Relaxed structures: Fm-3m NbC(100) on Cmc21 WP2(021)

7 cells of NbC(100) on 3 of WP2(021), with [011] along [100]; the film is strained by +4.4% and −2.9% in the plane and +0.0% along its normal. The learned potential PET-MAD placed the film on the substrate, for up to three pairs of terminations. DFT then relaxed up to 6 Å on each side of the interface, with the rest of the substrate held and the rest of the film rigid, and the same atoms of each slab alone.

The interface (42 C, 42 Nb, 48 P and 24 W atoms), relaxed in r2SCAN+rVV10:
156
Lattice="3.1716 0 0 -1.5858 22.404 0 0 0 40.96" pbc="T T F"
P 1.583 6.01 6.767
P -0.002 13.478 6.767
P 1.583 20.946 6.767
W -0.002 4.342 7.64
W 1.584 11.81 7.64
W -0.002 19.278 7.64
P -0.003 1.899 8.098
W 0 7.408 8.103
P 1.583 9.367 8.098
W 1.585 14.876 8.103
P -0.003 16.835 8.098
W 0 22.344 8.103
P 1.584 4.339 9.432
P -0.002 11.807 9.432
P 1.584 19.275 9.432
P 1.587 6.474 9.667
P 0.002 13.942 9.667
P 1.587 21.41 9.667
P 0 1.845 10.33
P 1.586 9.313 10.33
P 0 16.781 10.33
W 1.586 0.126 11.198
W 0.001 7.594 11.198
W 1.586 15.062 11.198
W 1.586 3.274 11.657
W 0 10.742 11.657
W 1.586 18.21 11.657
P 0 5.167 11.975
P 1.586 12.635 11.975
P 0 20.103 11.975
P 0 0.172 13.1
P 1.586 7.64 13.1
P 0 15.108 13.1
P 0 2.312 13.301
P 1.586 9.78 13.301
P 0 17.248 13.301
P 0 5.124 14.124
P 1.586 12.592 14.124
P 0 20.06 14.124
W 1.586 3.379 14.895
W 0 10.847 14.895
W 1.586 18.315 14.895
W 1.586 6.586 15.365
W 0 14.054 15.365
W 1.586 21.522 15.365
P 1.588 1.006 15.745
P 0.004 8.475 15.682
P 1.581 15.947 15.681
P 0.007 3.489 16.822
P 1.593 10.96 16.777
P -0.011 18.439 16.811
P 0.023 5.629 17.017
P 1.565 13.086 16.976
P -0.007 20.583 17.046
P 0.052 8.434 17.832
P 1.536 15.877 17.829
P 1.591 0.946 17.944
W -0.047 14.116 18.594
W 1.641 6.694 18.659
W 1.581 21.593 18.747
W 1.65 9.954 19.012
W -0.062 17.35 19.067
W 0.023 2.486 19.167
P 0.034 11.758 19.217
P 1.62 4.326 19.355
P 1.539 19.173 19.387
P 1.493 14.24 20.523
P 0.086 7.078 20.562
P 0.08 9.266 20.738
P 1.517 16.435 20.706
P -0.023 21.884 20.697
P 1.618 1.713 20.906
C -0.06 21.309 22.395
C 1.691 1.994 22.69
C -0.783 11.672 23.042
C 1.893 5.201 23.061
Nb 1.046 13.333 23.129
C -0.503 14.925 23.144
C -0.32 18.145 23.116
Nb 0.013 0.399 23.215
Nb 0.251 3.695 23.223
Nb 0.366 6.79 23.186
C 2.09 8.423 23.158
Nb 0.636 10.056 23.184
Nb 1.325 19.642 23.183
Nb 1.154 16.529 23.255
C 0.004 0.459 25.306
C 0.223 3.647 25.301
C 0.427 6.85 25.349
C 0.674 10.069 25.326
Nb -0.724 11.725 25.342
C 0.944 13.281 25.307
C 1.366 19.683 25.295
Nb 1.687 2.031 25.392
Nb 1.915 5.258 25.371
Nb 2.097 8.425 25.357
Nb -0.564 14.836 25.366
C 1.151 16.482 25.381
Nb -0.298 18.132 25.388
Nb -0.105 21.273 25.427
Nb 0.015 0.476 27.53
Nb 0.206 3.661 27.521
Nb 0.62 10.032 27.538
Nb 0.956 13.284 27.546
Nb 1.363 19.652 27.541
C 1.696 2.063 27.553
C 1.923 5.264 27.594
Nb 0.487 6.892 27.561
C 2.143 8.461 27.6
C -0.787 11.665 27.582
C -0.543 14.876 27.601
Nb 1.136 16.465 27.563
C -0.329 18.069 27.604
C -0.106 21.271 27.567
C 0.005 0.464 29.808
Nb 1.704 2.065 29.808
C 0.232 3.665 29.808
Nb 1.931 5.265 29.808
C 0.458 6.866 29.808
Nb 2.157 8.466 29.808
C 0.685 10.066 29.808
Nb -0.788 11.666 29.808
C 0.911 13.267 29.808
Nb -0.561 14.867 29.808
C 1.138 16.467 29.808
Nb -0.335 18.067 29.808
C 1.364 19.668 29.808
Nb -0.108 21.268 29.808
Nb 0.006 0.464 32.001
Nb 0.232 3.665 32.001
Nb 0.459 6.865 32.001
Nb 0.685 10.066 32.001
Nb 0.912 13.267 32.001
Nb 1.138 16.467 32.001
Nb 1.365 19.668 32.001
C 1.707 2.065 32.066
C 1.933 5.265 32.066
C 2.16 8.466 32.066
C -0.786 11.666 32.066
C -0.559 14.867 32.066
C -0.332 18.067 32.066
C -0.106 21.268 32.066
Nb 1.707 2.067 34.123
Nb 1.933 5.268 34.123
Nb 2.16 8.468 34.123
Nb -0.785 11.669 34.123
Nb -0.559 14.869 34.123
Nb -0.332 18.07 34.123
Nb -0.106 21.27 34.123
C 0.009 0.465 34.338
C 0.235 3.666 34.338
C 0.462 6.866 34.338
C 0.688 10.067 34.338
C 0.915 13.267 34.338
C 1.141 16.468 34.338
C 1.368 19.669 34.338

The slab of Cmc21 WP2(021) alone (48 P and 24 W atoms), relaxed in r2SCAN+rVV10:
72
Lattice="3.1716 0 0 -1.5858 22.404 0 0 0 28" pbc="T T F"
P 1.583 6.01 6.892
P -0.002 13.478 6.892
P 1.583 20.946 6.892
W -0.002 4.342 7.765
W 1.584 11.81 7.765
W -0.002 19.278 7.765
P -0.003 1.899 8.223
W 0 7.408 8.228
P 1.583 9.367 8.223
W 1.585 14.876 8.228
P -0.003 16.835 8.223
W 0 22.344 8.228
P 1.584 4.339 9.557
P -0.002 11.807 9.557
P 1.584 19.275 9.557
P 1.587 6.474 9.792
P 0.002 13.942 9.792
P 1.587 21.41 9.792
P 0 1.845 10.455
P 1.586 9.313 10.455
P 0 16.781 10.455
W 1.586 0.126 11.323
W 0.001 7.594 11.323
W 1.586 15.062 11.323
W 1.586 3.274 11.782
W 0 10.742 11.782
W 1.586 18.21 11.782
P 0 5.167 12.1
P 1.586 12.635 12.1
P 0 20.103 12.1
P 0 0.172 13.225
P 1.586 7.64 13.225
P 0 15.108 13.225
P 0 2.312 13.426
P 1.586 9.78 13.426
P 0 17.248 13.426
P 0 5.124 14.249
P 1.586 12.592 14.249
P 0 20.06 14.249
W 1.586 3.379 15.02
W 0 10.847 15.02
W 1.586 18.315 15.02
W 1.586 6.586 15.49
W 0 14.054 15.49
W 1.586 21.522 15.49
P 1.586 1.008 15.827
P 0 8.483 15.811
P 1.586 15.947 15.818
P 0 3.491 16.932
P 1.586 10.961 16.941
P 0 18.44 16.933
P 0 5.624 17.133
P 1.586 13.102 17.14
P 0 20.575 17.151
P 1.586 0.984 17.986
P 0 8.407 17.97
P 1.585 15.917 17.971
W 1.586 6.693 18.786
W 0 14.16 18.776
W 1.585 21.616 18.79
W 0 2.455 19.189
W 1.586 9.932 19.246
W 0 17.376 19.186
P 0 11.739 19.371
P 1.585 19.217 19.415
P 1.586 4.305 19.481
P 0 7.301 20.571
P 1.586 14.152 20.737
P 1.585 1.457 20.799
P 1.585 16.364 20.796
P 0 21.65 20.751
P 0 9.464 21.093

The strained slab of Fm-3m NbC(100) alone (42 C and 42 Nb atoms), relaxed in r2SCAN+rVV10:
84
Lattice="3.1716 0 0 -1.5858 22.404 0 0 0 25.6" pbc="T T F"
C 1.738 2.049 7.172
C 1.965 5.25 7.172
C 2.192 8.45 7.172
C -0.753 11.651 7.172
C -0.527 14.852 7.172
C -0.3 18.052 7.172
C -0.074 21.253 7.172
Nb 0.04 0.45 7.358
Nb 0.267 3.651 7.358
Nb 0.494 6.851 7.358
Nb 0.72 10.052 7.358
Nb 0.947 13.252 7.358
Nb 1.173 16.453 7.358
Nb 1.4 19.654 7.358
C 0.04 0.45 9.426
C 0.267 3.651 9.426
C 0.493 6.851 9.426
C 0.72 10.052 9.426
C 0.946 13.252 9.426
C 1.173 16.453 9.426
C 1.399 19.653 9.426
Nb 1.74 2.05 9.493
Nb 1.966 5.251 9.493
Nb 2.193 8.451 9.493
Nb -0.752 11.652 9.494
Nb -0.526 14.853 9.493
Nb -0.299 18.053 9.493
Nb -0.072 21.254 9.493
Nb 0.044 0.45 11.658
C 1.742 2.051 11.709
Nb 0.27 3.651 11.658
C 1.969 5.251 11.709
Nb 0.497 6.851 11.658
C 2.195 8.452 11.709
Nb 0.724 10.052 11.658
C -0.75 11.652 11.709
Nb 0.95 13.253 11.658
C -0.523 14.853 11.709
Nb 1.177 16.453 11.658
C -0.297 18.054 11.709
Nb 1.403 19.654 11.658
C -0.07 21.254 11.709
C 0.039 0.45 13.92
Nb 1.738 2.05 13.92
C 0.266 3.65 13.92
Nb 1.965 5.251 13.92
C 0.492 6.851 13.92
Nb 2.191 8.451 13.92
C 0.719 10.052 13.92
Nb -0.754 11.652 13.92
C 0.945 13.252 13.92
Nb -0.527 14.852 13.92
C 1.172 16.453 13.92
Nb -0.301 18.053 13.92
C 1.399 19.653 13.92
Nb -0.074 21.254 13.92
Nb 0.04 0.45 16.113
Nb 0.266 3.65 16.113
Nb 0.493 6.851 16.113
Nb 0.719 10.051 16.113
Nb 0.946 13.252 16.113
Nb 1.173 16.453 16.113
Nb 1.399 19.653 16.113
C 1.741 2.05 16.178
C 1.967 5.251 16.178
C 2.194 8.451 16.178
C -0.751 11.652 16.178
C -0.525 14.852 16.178
C -0.298 18.053 16.178
C -0.071 21.254 16.178
Nb 1.741 2.053 18.235
Nb 1.968 5.253 18.235
Nb 2.194 8.454 18.235
Nb -0.751 11.654 18.235
Nb -0.524 14.855 18.235
Nb -0.298 18.055 18.235
Nb -0.071 21.256 18.235
C 0.043 0.451 18.45
C 0.27 3.651 18.45
C 0.496 6.852 18.45
C 0.723 10.052 18.45
C 0.949 13.253 18.45
C 1.176 16.453 18.45
C 1.402 19.654 18.45
